Relaxed crystal structures

Sc16In15SbS48 (P1), relaxed in HSE06+D3:
{"group": "P1", "cell": {"a": 12.571, "b": 12.573, "c": 13.155, "alpha": 69.75, "beta": 110.2, "gamma": 85.27}, "sites": [["Sc", "1a", 0.4561, 0.2058, 0.1247], ["Sc", "1a", 0.4801, 0.8614, 0.0606], ["Sc", "1a", 0.0792, 0.5767, 0.2472], ["Sc", "1a", 0.1041, 0.2271, 0.1842], ["Sc", "1a", 0.7087, 0.9542, 0.3765], ["Sc", "1a", 0.7299, 0.6031, 0.3097], ["Sc", "1a", 0.33, 0.3282, 0.4981], ["Sc", "1a", 0.3546, 0.9736, 0.4317], ["Sc", "1a", 0.9553, 0.7023, 0.6229], ["Sc", "1a", 0.9812, 0.3519, 0.5612], ["Sc", "1a", 0.573, 0.0742, 0.7541], ["Sc", "1a", 0.6034, 0.723, 0.681], ["Sc", "1a", 0.2042, 0.4567, 0.8731], ["Sc", "1a", 0.236, 0.1049, 0.817], ["Sc", "1a", 0.8303, 0.8274, 0.9978], ["Sc", "1a", 0.8542, 0.4761, 0.9344], ["Sb", "1a", 0.3939, 0.8935, 0.7513], ["In", "1a", 0.6876, 0.0758, 0.0812], ["In", "1a", 0.9771, 0.2374, 0.8941], ["In", "1a", 0.3185, 0.4558, 0.2086], ["In", "1a", 0.6055, 0.6185, 0.0172], ["In", "1a", 0.9424, 0.8313, 0.332], ["In", "1a", 0.2261, 0.9901, 0.142], ["In", "1a", 0.5682, 0.2043, 0.4613], ["In", "1a", 0.8496, 0.3617, 0.2707], ["In", "1a", 0.1944, 0.5818, 0.5835], ["In", "1a", 0.4775, 0.7388, 0.3917], ["In", "1a", 0.8147, 0.9558, 0.7078], ["In", "1a", 0.1078, 0.1166, 0.5193], ["In", "1a", 0.4387, 0.3238, 0.8328], ["In", "1a", 0.7273, 0.4853, 0.6443], ["In", "1a", 0.068, 0.7062, 0.9575], ["S", "1a", 0.5953, 0.2776, 0.0253], ["S", "1a", 0.4059, 0.7376, 0.9343], ["S", "1a", 0.455, 0.0415, 0.8812], ["S", "1a", 0.5496, 0.9888, 0.1733], ["S", "1a", 0.2653, 0.9325, 0.0015], ["S", "1a", 0.7492, 0.0385, 0.9412], ["S", "1a", 0.2215, 0.6559, 0.1521], ["S", "1a", 0.0264, 0.085, 0.0891], ["S", "1a", 0.0661, 0.3824, 0.9736], ["S", "1a", 0.1749, 0.3642, 0.2872], ["S", "1a", 0.8924, 0.3105, 0.1281], ["S", "1a", 0.3731, 0.4196, 0.0652], ["S", "1a", 0.8451, 0.0313, 0.2742], ["S", "1a", 0.6495, 0.464, 0.2099], ["S", "1a", 0.693, 0.7605, 0.1003], ["S", "1a", 0.7991, 0.7404, 0.4125], ["S", "1a", 0.5164, 0.6862, 0.2479], ["S", "1a", 0.9962, 0.7882, 0.191], ["S", "1a", 0.472, 0.405, 0.4032], ["S", "1a", 0.2765, 0.8341, 0.3353], ["S", "1a", 0.3172, 0.1322, 0.2239], ["S", "1a", 0.4219, 0.1116, 0.5375], ["S", "1a", 0.1431, 0.0594, 0.3766], ["S", "1a", 0.623, 0.1665, 0.3186], ["S", "1a", 0.0958, 0.7815, 0.5264], ["S", "1a", 0.9066, 0.2068, 0.4673], ["S", "1a", 0.9414, 0.5058, 0.3487], ["S", "1a", 0.0497, 0.4905, 0.6622], ["S", "1a", 0.7685, 0.4337, 0.5012], ["S", "1a", 0.2447, 0.5395, 0.4401], ["S", "1a", 0.7174, 0.1534, 0.6575], ["S", "1a", 0.5268, 0.5825, 0.585], ["S", "1a", 0.5681, 0.8812, 0.4744], ["S", "1a", 0.6709, 0.8616, 0.7866], ["S", "1a", 0.3848, 0.7957, 0.618], ["S", "1a", 0.8757, 0.9148, 0.5697], ["S", "1a", 0.3483, 0.5269, 0.7782], ["S", "1a", 0.1884, 0.955, 0.7166], ["S", "1a", 0.1944, 0.2592, 0.602], ["S", "1a", 0.2929, 0.2446, 0.9172], ["S", "1a", 0.0203, 0.1827, 0.7531], ["S", "1a", 0.4968, 0.2911, 0.6888], ["S", "1a", 0.9706, 0.906, 0.901], ["S", "1a", 0.7771, 0.3333, 0.8392], ["S", "1a", 0.8163, 0.6307, 0.7225], ["S", "1a", 0.924, 0.6147, 0.0358], ["S", "1a", 0.6423, 0.5589, 0.8764], ["S", "1a", 0.1216, 0.6681, 0.8145]]}

PrSc15In16S48 (P1), relaxed in HSE06+D3:
{"group": "P1", "cell": {"a": 12.667, "b": 12.625, "c": 13.153, "alpha": 70.22, "beta": 110.08, "gamma": 85}, "sites": [["Pr", "1a", 0.458, 0.2096, 0.1263], ["Sc", "1a", 0.4837, 0.8554, 0.0625], ["Sc", "1a", 0.0792, 0.5811, 0.2499], ["Sc", "1a", 0.1027, 0.2302, 0.1891], ["Sc", "1a", 0.7114, 0.9508, 0.3808], ["Sc", "1a", 0.7308, 0.6058, 0.3115], ["Sc", "1a", 0.3292, 0.3295, 0.499], ["Sc", "1a", 0.3538, 0.9789, 0.4404], ["Sc", "1a", 0.9557, 0.7059, 0.6248], ["Sc", "1a", 0.9816, 0.3568, 0.5617], ["Sc", "1a", 0.5809, 0.0804, 0.751], ["Sc", "1a", 0.6075, 0.732, 0.6861], ["Sc", "1a", 0.2006, 0.462, 0.8694], ["Sc", "1a", 0.2311, 0.1075, 0.8106], ["Sc", "1a", 0.8306, 0.8294, 0.9993], ["Sc", "1a", 0.8573, 0.4817, 0.936], ["In", "1a", 0.3527, 0.8685, 0.7728], ["In", "1a", 0.7028, 0.0853, 0.0866], ["In", "1a", 0.9775, 0.2422, 0.8969], ["In", "1a", 0.3174, 0.4655, 0.2105], ["In", "1a", 0.6013, 0.616, 0.0216], ["In", "1a", 0.9458, 0.8356, 0.3363], ["In", "1a", 0.2198, 0.9863, 0.1502], ["In", "1a", 0.5719, 0.2101, 0.4659], ["In", "1a", 0.8508, 0.3663, 0.2733], ["In", "1a", 0.1954, 0.5873, 0.5845], ["In", "1a", 0.4768, 0.7416, 0.3971], ["In", "1a", 0.8216, 0.9624, 0.7116], ["In", "1a", 0.0995, 0.1154, 0.5241], ["In", "1a", 0.4465, 0.3416, 0.8292], ["In", "1a", 0.7271, 0.4921, 0.6466], ["In", "1a", 0.0714, 0.7115, 0.9611], ["S", "1a", 0.61, 0.2891, 0.0174], ["S", "1a", 0.4036, 0.716, 0.9662], ["S", "1a", 0.4432, 0.0115, 0.8516], ["S", "1a", 0.5685, 0.9826, 0.169], ["S", "1a", 0.2751, 0.9465, 0.0081], ["S", "1a", 0.7479, 0.0395, 0.9428], ["S", "1a", 0.2203, 0.6638, 0.1566], ["S", "1a", 0.0234, 0.0899, 0.0905], ["S", "1a", 0.069, 0.3836, 0.9768], ["S", "1a", 0.1759, 0.3706, 0.2867], ["S", "1a", 0.8937, 0.3177, 0.1293], ["S", "1a", 0.3613, 0.4401, 0.057], ["S", "1a", 0.851, 0.0345, 0.2831], ["S", "1a", 0.6517, 0.4636, 0.2158], ["S", "1a", 0.6939, 0.7574, 0.1006], ["S", "1a", 0.8043, 0.742, 0.4149], ["S", "1a", 0.5203, 0.6901, 0.2547], ["S", "1a", 0.9947, 0.7917, 0.1932], ["S", "1a", 0.4715, 0.4091, 0.4045], ["S", "1a", 0.2775, 0.8351, 0.3453], ["S", "1a", 0.309, 0.1304, 0.2324], ["S", "1a", 0.4276, 0.1181, 0.5394], ["S", "1a", 0.1433, 0.0646, 0.3823], ["S", "1a", 0.6407, 0.1596, 0.3373], ["S", "1a", 0.0979, 0.7852, 0.5303], ["S", "1a", 0.9023, 0.215, 0.468], ["S", "1a", 0.9417, 0.5101, 0.3502], ["S", "1a", 0.0504, 0.497, 0.6602], ["S", "1a", 0.7704, 0.4406, 0.5042], ["S", "1a", 0.2451, 0.5403, 0.4432], ["S", "1a", 0.7241, 0.16, 0.6598], ["S", "1a", 0.5287, 0.5894, 0.5915], ["S", "1a", 0.5662, 0.8858, 0.4741], ["S", "1a", 0.6779, 0.8701, 0.7871], ["S", "1a", 0.397, 0.8139, 0.6327], ["S", "1a", 0.8752, 0.9155, 0.5719], ["S", "1a", 0.3474, 0.5385, 0.7782], ["S", "1a", 0.1539, 0.9634, 0.7188], ["S", "1a", 0.1916, 0.2597, 0.5988], ["S", "1a", 0.2946, 0.2567, 0.8946], ["S", "1a", 0.0205, 0.1908, 0.7543], ["S", "1a", 0.4962, 0.2924, 0.6892], ["S", "1a", 0.9735, 0.9096, 0.9067], ["S", "1a", 0.7791, 0.3399, 0.8406], ["S", "1a", 0.8181, 0.6353, 0.7252], ["S", "1a", 0.9285, 0.6191, 0.0376], ["S", "1a", 0.647, 0.5673, 0.879], ["S", "1a", 0.1195, 0.6712, 0.8157]]}

BiSc16In15S48 (P1), relaxed in HSE06+D3:
{"group": "P1", "cell": {"a": 12.583, "b": 12.584, "c": 13.166, "alpha": 69.77, "beta": 110.21, "gamma": 85.28}, "sites": [["Sc", "1a", 0.4561, 0.2058, 0.1247], ["Sc", "1a", 0.4805, 0.8594, 0.0609], ["Sc", "1a", 0.0801, 0.5781, 0.2478], ["Sc", "1a", 0.1051, 0.2277, 0.1853], ["Sc", "1a", 0.7084, 0.9542, 0.3754], ["Sc", "1a", 0.7306, 0.6037, 0.3099], ["Sc", "1a", 0.3293, 0.328, 0.4984], ["Sc", "1a", 0.3554, 0.9721, 0.4326], ["Sc", "1a", 0.9555, 0.7029, 0.6232], ["Sc", "1a", 0.9821, 0.3533, 0.561], ["Sc", "1a", 0.5817, 0.0835, 0.7545], ["Sc", "1a", 0.602, 0.7243, 0.6795], ["Sc", "1a", 0.2045, 0.4566, 0.8734], ["Sc", "1a", 0.2345, 0.1057, 0.8147], ["Sc", "1a", 0.8294, 0.8269, 0.9982], ["Sc", "1a", 0.8543, 0.4778, 0.9347], ["Bi", "1a", 0.3887, 0.8902, 0.7536], ["In", "1a", 0.6904, 0.0785, 0.0829], ["In", "1a", 0.9779, 0.2396, 0.8951], ["In", "1a", 0.3189, 0.4568, 0.2087], ["In", "1a", 0.6026, 0.6157, 0.0195], ["In", "1a", 0.9435, 0.8322, 0.3325], ["In", "1a", 0.2271, 0.9925, 0.1406], ["In", "1a", 0.5667, 0.2024, 0.4617], ["In", "1a", 0.8508, 0.3631, 0.2709], ["In", "1a", 0.1964, 0.5845, 0.5839], ["In", "1a", 0.4773, 0.7393, 0.3928], ["In", "1a", 0.8129, 0.955, 0.7078], ["In", "1a", 0.1038, 0.1152, 0.52], ["In", "1a", 0.4406, 0.328, 0.8337], ["In", "1a", 0.7301, 0.4868, 0.6447], ["In", "1a", 0.0686, 0.7071, 0.9578], ["S", "1a", 0.5966, 0.2795, 0.0266], ["S", "1a", 0.4039, 0.7289, 0.9468], ["S", "1a", 0.4548, 0.0371, 0.8747], ["S", "1a", 0.5506, 0.9903, 0.17], ["S", "1a", 0.2663, 0.9346, 0.0006], ["S", "1a", 0.753, 0.0392, 0.9445], ["S", "1a", 0.2221, 0.6567, 0.1523], ["S", "1a", 0.0277, 0.0864, 0.0894], ["S", "1a", 0.0669, 0.3839, 0.9747], ["S", "1a", 0.1755, 0.3655, 0.2874], ["S", "1a", 0.8933, 0.3117, 0.1284], ["S", "1a", 0.373, 0.4189, 0.0657], ["S", "1a", 0.8467, 0.0322, 0.2761], ["S", "1a", 0.6509, 0.4624, 0.2131], ["S", "1a", 0.6925, 0.7595, 0.0998], ["S", "1a", 0.8002, 0.7411, 0.4122], ["S", "1a", 0.518, 0.6868, 0.2499], ["S", "1a", 0.9956, 0.7893, 0.1907], ["S", "1a", 0.472, 0.4032, 0.4041], ["S", "1a", 0.2761, 0.8359, 0.332], ["S", "1a", 0.318, 0.1332, 0.2246], ["S", "1a", 0.4236, 0.1093, 0.5436], ["S", "1a", 0.1447, 0.061, 0.3782], ["S", "1a", 0.6222, 0.1657, 0.319], ["S", "1a", 0.0959, 0.7833, 0.5269], ["S", "1a", 0.9044, 0.2094, 0.4667], ["S", "1a", 0.9422, 0.5071, 0.3486], ["S", "1a", 0.0514, 0.4919, 0.6618], ["S", "1a", 0.77, 0.4349, 0.5016], ["S", "1a", 0.2455, 0.5397, 0.4412], ["S", "1a", 0.7213, 0.1559, 0.6544], ["S", "1a", 0.5296, 0.5815, 0.5853], ["S", "1a", 0.5689, 0.8824, 0.4736], ["S", "1a", 0.6664, 0.8658, 0.7863], ["S", "1a", 0.3861, 0.792, 0.6097], ["S", "1a", 0.8739, 0.9151, 0.5694], ["S", "1a", 0.3485, 0.5296, 0.7795], ["S", "1a", 0.175, 0.9583, 0.7173], ["S", "1a", 0.1938, 0.2587, 0.6009], ["S", "1a", 0.2958, 0.2446, 0.9159], ["S", "1a", 0.0205, 0.1859, 0.7537], ["S", "1a", 0.4963, 0.2958, 0.6883], ["S", "1a", 0.9688, 0.9062, 0.9004], ["S", "1a", 0.7778, 0.3352, 0.8394], ["S", "1a", 0.8169, 0.6323, 0.7233], ["S", "1a", 0.9249, 0.6157, 0.0364], ["S", "1a", 0.6429, 0.5619, 0.8771], ["S", "1a", 0.1215, 0.6678, 0.815]]}

Sc16In15GaS48 (P1), relaxed in HSE06+D3:
{"group": "P1", "cell": {"a": 12.579, "b": 12.596, "c": 13.077, "alpha": 69.99, "beta": 109.88, "gamma": 84.8}, "sites": [["Sc", "1a", 0.4561, 0.2058, 0.1247], ["Sc", "1a", 0.4814, 0.857, 0.0607], ["Sc", "1a", 0.0809, 0.5803, 0.2492], ["Sc", "1a", 0.1069, 0.2313, 0.1872], ["Sc", "1a", 0.7057, 0.9554, 0.3751], ["Sc", "1a", 0.7311, 0.6063, 0.3115], ["Sc", "1a", 0.3317, 0.331, 0.4996], ["Sc", "1a", 0.3562, 0.9807, 0.4411], ["Sc", "1a", 0.9558, 0.7051, 0.6247], ["Sc", "1a", 0.9817, 0.3555, 0.5622], ["Sc", "1a", 0.5826, 0.0809, 0.7483], ["Sc", "1a", 0.6042, 0.7323, 0.6888], ["Sc", "1a", 0.2065, 0.4554, 0.8742], ["Sc", "1a", 0.2332, 0.1049, 0.8127], ["Sc", "1a", 0.832, 0.831, 0.9995], ["Sc", "1a", 0.8572, 0.4812, 0.9368], ["Ga", "1a", 0.356, 0.8733, 0.777], ["In", "1a", 0.6967, 0.0866, 0.0854], ["In", "1a", 0.9768, 0.2399, 0.8976], ["In", "1a", 0.3212, 0.461, 0.2101], ["In", "1a", 0.5988, 0.6195, 0.0197], ["In", "1a", 0.9458, 0.8355, 0.3355], ["In", "1a", 0.2276, 0.9913, 0.1506], ["In", "1a", 0.5722, 0.2127, 0.4595], ["In", "1a", 0.8502, 0.3655, 0.2729], ["In", "1a", 0.1957, 0.5857, 0.5851], ["In", "1a", 0.4758, 0.7415, 0.3972], ["In", "1a", 0.8229, 0.9614, 0.7102], ["In", "1a", 0.1047, 0.1136, 0.526], ["In", "1a", 0.4469, 0.3368, 0.8353], ["In", "1a", 0.725, 0.4928, 0.6476], ["In", "1a", 0.0716, 0.7111, 0.9601], ["S", "1a", 0.5991, 0.2857, 0.0306], ["S", "1a", 0.3985, 0.7239, 0.9538], ["S", "1a", 0.4425, 0.0061, 0.8463], ["S", "1a", 0.5525, 0.9946, 0.1623], ["S", "1a", 0.2709, 0.9408, 0.007], ["S", "1a", 0.7471, 0.0424, 0.9424], ["S", "1a", 0.2239, 0.6604, 0.1551], ["S", "1a", 0.0274, 0.0884, 0.0934], ["S", "1a", 0.0685, 0.3838, 0.975], ["S", "1a", 0.1778, 0.3691, 0.288], ["S", "1a", 0.8953, 0.3152, 0.1301], ["S", "1a", 0.3727, 0.418, 0.067], ["S", "1a", 0.8487, 0.0348, 0.2808], ["S", "1a", 0.6504, 0.4656, 0.2154], ["S", "1a", 0.693, 0.7603, 0.1], ["S", "1a", 0.8015, 0.7441, 0.4129], ["S", "1a", 0.5188, 0.6906, 0.2533], ["S", "1a", 0.9976, 0.7918, 0.1928], ["S", "1a", 0.474, 0.4116, 0.4048], ["S", "1a", 0.2773, 0.8384, 0.3461], ["S", "1a", 0.3193, 0.1346, 0.2279], ["S", "1a", 0.4286, 0.1211, 0.537], ["S", "1a", 0.1444, 0.0651, 0.38], ["S", "1a", 0.6232, 0.1674, 0.3173], ["S", "1a", 0.0986, 0.7848, 0.5302], ["S", "1a", 0.9041, 0.2119, 0.469], ["S", "1a", 0.9425, 0.5092, 0.3502], ["S", "1a", 0.0522, 0.4935, 0.663], ["S", "1a", 0.7697, 0.4406, 0.5053], ["S", "1a", 0.247, 0.5422, 0.4422], ["S", "1a", 0.7251, 0.1608, 0.6548], ["S", "1a", 0.5252, 0.5905, 0.5931], ["S", "1a", 0.5669, 0.8845, 0.4765], ["S", "1a", 0.6797, 0.8696, 0.7881], ["S", "1a", 0.3963, 0.8246, 0.6431], ["S", "1a", 0.8737, 0.9174, 0.5673], ["S", "1a", 0.3488, 0.5358, 0.7796], ["S", "1a", 0.1662, 0.9562, 0.7215], ["S", "1a", 0.1937, 0.2596, 0.601], ["S", "1a", 0.3036, 0.2434, 0.913], ["S", "1a", 0.0214, 0.1877, 0.7552], ["S", "1a", 0.4979, 0.2917, 0.6929], ["S", "1a", 0.9752, 0.9106, 0.9054], ["S", "1a", 0.7776, 0.3386, 0.8425], ["S", "1a", 0.8165, 0.6362, 0.725], ["S", "1a", 0.9276, 0.6193, 0.0376], ["S", "1a", 0.6455, 0.564, 0.8806], ["S", "1a", 0.1217, 0.6662, 0.8174]]}
